Relaxed structures: Lu on InGaP2(001)

The contact is strained to fit the semiconductor's face, in one or more orientations, and the learned potential PET-MAD chose the terminations. DFT then relaxed each cell, with the semiconductor's middle held.

A periodic cell with two interfaces (Ga24In24Lu49P55), relaxed in r2SCAN:
152
Lattice="4.002 8.0041 0 -8.0041 8.0041 0 0.3523 -6.5403 37.4615" pbc="T T T"
P -2.001 4.002 0
P 2.001 4.002 0
P -6.003 8.004 0
P -2.001 8.004 0
P 2.001 8.004 0
P -2.001 12.006 0
In -2.001 2.001 1.549
In -6.003 6.003 1.549
In -2.001 6.003 1.549
In 2.001 6.003 1.549
In -6.003 10.005 1.549
In -2.001 10.005 1.549
P 0 2.001 3.098
P -4.002 6.003 3.098
P 0 6.003 3.098
P -4.002 10.005 3.098
P 0 10.005 3.098
P -4.002 14.007 3.098
Ga 0 0 4.406
Ga -4.002 4.002 4.406
Ga 0 4.002 4.406
Ga -4.002 8.004 4.406
Ga 0 8.004 4.406
Ga -4.002 12.006 4.406
P 1.974 4.006 5.626
P -1.974 7.908 5.729
P 1.992 8.035 5.655
P -2 12.09 5.74
P -1.967 3.986 5.795
P -6.02 7.903 5.781
In 2.47 6.012 7.053
In -6.247 10.017 7.126
In -1.978 9.994 7.113
In -2.069 1.911 7.321
In -6.718 5.933 7.428
In -1.598 5.963 7.396
P -4.117 10.227 8.517
P 0.81 5.911 8.969
P -0.228 9.632 8.962
P 0.022 1.898 9.115
P -3.26 5.793 9.338
Lu -4.927 7.995 9.761
Lu -0.966 -0.573 10.019
Lu 2.47 3.989 9.99
Lu -2.341 3.262 10.149
P -7.103 5.452 10.136
Lu -2.248 10.762 10.402
Lu -0.966 7.155 10.503
P -3.123 8.472 11.62
P -2.077 1.077 11.78
Ga -6.679 7.292 11.797
Lu 0.476 2.229 12.069
P -1.118 4.557 12.145
Lu -3.648 5.768 12.092
Ga -4.669 10.322 12.328
P -4.946 3.459 12.658
Ga 1.663 5.363 12.654
Lu -3.445 12.833 12.889
Ga 0.324 7.749 12.975
Lu -0.861 -0.278 13.83
Lu -2.515 2.737 13.783
Lu -2.1 9.183 13.941
Lu -5.423 8.092 14.124
Lu -0.618 5.582 14.626
P -3.197 6.459 14.635
Ga 0.331 2.119 15.078
Lu -5.077 4.538 15.087
P -7.193 6.129 15.449
Ga 0.279 8.347 15.467
Lu -4.549 11.024 15.98
Lu 2.351 6.371 16.587
Lu -3.522 7.851 16.845
Lu -1.826 1.686 16.965
Lu -2.756 4.78 17.173
Lu 1.154 0.437 17.425
Lu -5.072 2.235 17.616
Lu 0.444 3.849 17.651
Lu -6.122 5.283 17.973
Lu -0.496 7.049 18.022
Lu -4.029 9.621 19.417
Lu 3.057 4.736 19.484
Lu -1.649 -0.118 19.704
Lu -2.406 3.14 20.017
Lu -3.378 6.368 20.058
Lu 0.851 2.187 20.569
Lu 1.429 -1.002 20.768
Lu 0.194 5.627 20.852
Lu -0.825 8.841 20.87
Lu -5.939 3.83 20.969
P 3.231 3.212 21.767
P -0.755 3.649 22.224
Lu -4.112 8.582 22.623
Lu -1.007 -2.037 22.93
Lu -1.738 1.227 22.903
Lu -3.251 4.168 23.144
P 0.858 0.192 23.201
Lu 1.343 2.837 23.824
Lu -7.222 3.373 23.974
P -2.859 6.6 24.232
Lu -5.629 6.174 24.447
Lu -1.234 8.855 24.62
Lu -0.318 5.557 24.67
P -2.7 -0.282 24.927
P -1.274 2.991 25.179
P -4.793 3.511 25.209
In -4.528 9.411 25.743
Lu 0.017 0.481 25.857
In 2.829 4.711 25.862
Lu -2.992 5.028 26.654
Lu -2.838 1.652 27.119
Lu -6.162 3.169 27.41
In -5.639 6.64 27.401
In -1.476 7.749 27.455
In -1.592 -1.203 27.783
In 0.132 4.651 27.786
P -0.249 2.109 28.148
Lu 2.322 1.542 28.572
P -3.824 3.599 28.893
P -3.625 7.471 29.011
P 0.542 -0.843 29.22
P -3.559 -0.285 29.185
P 0.021 -4.587 29.272
Ga 0.371 5.529 30.308
Ga 0.111 1.224 30.372
Ga -3.609 1.713 30.371
Ga -3.612 5.505 30.388
Ga -3.527 9.473 30.543
Ga 0.379 -2.707 30.617
P 2.282 1.442 31.672
P -1.622 5.473 31.714
P -1.685 -2.525 31.773
P -5.56 1.468 31.759
P -1.709 1.485 31.773
P -5.576 5.44 31.779
In -1.649 -0.537 33.297
In 2.353 -0.537 33.297
In -5.651 3.465 33.297
In -1.649 3.465 33.297
In 2.353 3.465 33.297
In -1.649 7.467 33.297
P 0.352 -4.539 34.846
P -3.65 -0.537 34.846
P 0.352 -0.537 34.846
P -3.65 3.465 34.846
P 0.352 3.465 34.846
P -3.65 7.467 34.846
Ga 0.352 -2.538 36.154
Ga -3.65 1.464 36.154
Ga 0.352 1.464 36.154
Ga -3.65 5.466 36.154
Ga 0.352 5.466 36.154
Ga -3.65 9.468 36.154
